Relaxed structures: In0.5Ga0.5As/In0.25Ga0.75As0.75Sb0.25 on InP(001)

Each layer is strained to the substrate's lattice, and an alloy is one quasirandom cell.

A superlattice of the two layers (As41Ga32In16Sb7), relaxed in r2SCAN:
96
Lattice="8.3226 0 0 0 8.3226 0 0 0 35.1439" pbc="T T T"
Ga 4.206 4.188 0.552
Ga 4.183 8.295 0.554
Ga 8.276 4.197 0.734
In 8.313 8.302 0.784
As 2.123 4.172 1.936
As 2.255 -0.001 2.078
As 6.193 4.249 2.065
As 6.079 8.227 2.152
In 2.16 2.135 3.585
In 6.175 2.109 3.603
In 2.147 6.198 3.591
Ga 6.17 6.204 3.569
As 8.209 6.243 4.951
As 0.01 2.074 5.073
As 4.274 6.137 5.135
As 4.163 2.192 5.262
In 8.287 4.199 6.596
In 4.198 8.288 6.65
In 8.279 8.28 6.606
Ga 4.206 4.205 6.653
As 2.179 4.271 8.037
As 6.151 4.168 8.154
As 2.068 8.215 8.152
As 6.248 0.008 8.269
Ga 2.117 6.206 9.546
In 2.115 2.115 9.554
Ga 6.205 2.124 9.579
Ga 6.213 6.214 9.563
As 0.006 6.138 10.858
As 8.22 2.194 10.968
As 4.163 6.24 10.98
As 4.263 2.08 11.09
Ga 4.183 4.196 12.403
Ga 8.293 4.205 12.366
Ga 4.205 8.284 12.417
In 8.287 8.291 12.363
As 2.063 4.166 13.708
As 2.166 0.004 13.778
As 6.253 4.275 13.787
As 6.165 8.212 13.908
In 2.081 2.101 15.328
In 6.24 2.125 15.299
In 2.077 6.229 15.323
Ga 6.235 6.196 15.328
As 4.259 6.204 16.788
As 8.215 6.235 16.818
As 4.176 2.117 16.885
As 8.304 2.087 16.912
Ga 4.263 8.296 18.118
Ga 4.171 4.19 18.235
Ga 8.206 8.298 18.227
Ga 8.3 4.185 18.251
As 2.091 4.196 19.621
As 6.22 4.175 19.614
Sb 2.131 8.282 19.62
As 6.175 8.306 19.651
Ga 6.146 2.112 20.975
Ga 2.177 2.174 21.036
Ga 6.151 6.204 21.037
Ga 2.17 6.141 21.141
Sb 8.3 2.048 22.457
As 4.182 2.199 22.461
As 4.192 6.103 22.553
Sb 8.287 6.286 22.572
In 4.232 0.026 23.945
Ga 8.211 0.056 24.111
Ga 4.187 4.104 24.055
In 0.002 4.115 24.254
Sb 2.011 0.08 25.597
As 6.28 0.102 25.598
As 2.228 4.06 25.621
As 6.11 4.06 25.608
Ga 6.224 2.097 27.074
In 6.23 6.232 27.068
Ga 2.105 2.152 27.168
In 2.095 6.153 27.185
As 4.196 2.085 28.514
As 8.294 2.132 28.519
As 4.201 6.236 28.692
As 8.285 6.2 28.701
Ga 4.238 0.044 29.922
Ga 8.233 0.045 29.937
Ga 4.19 4.118 29.96
Ga 8.294 4.12 30.051
Sb 2.099 0.036 31.407
As 6.209 0.029 31.377
As 2.138 4.123 31.366
As 6.188 4.131 31.395
Ga 6.143 6.235 32.734
Ga 6.138 2.087 32.791
Ga 2.196 6.131 32.802
Ga 2.196 2.191 32.899
Sb 8.314 6.166 34.206
As 4.205 2.09 34.331
Sb 8.292 2.168 34.281
As 4.186 6.233 34.258
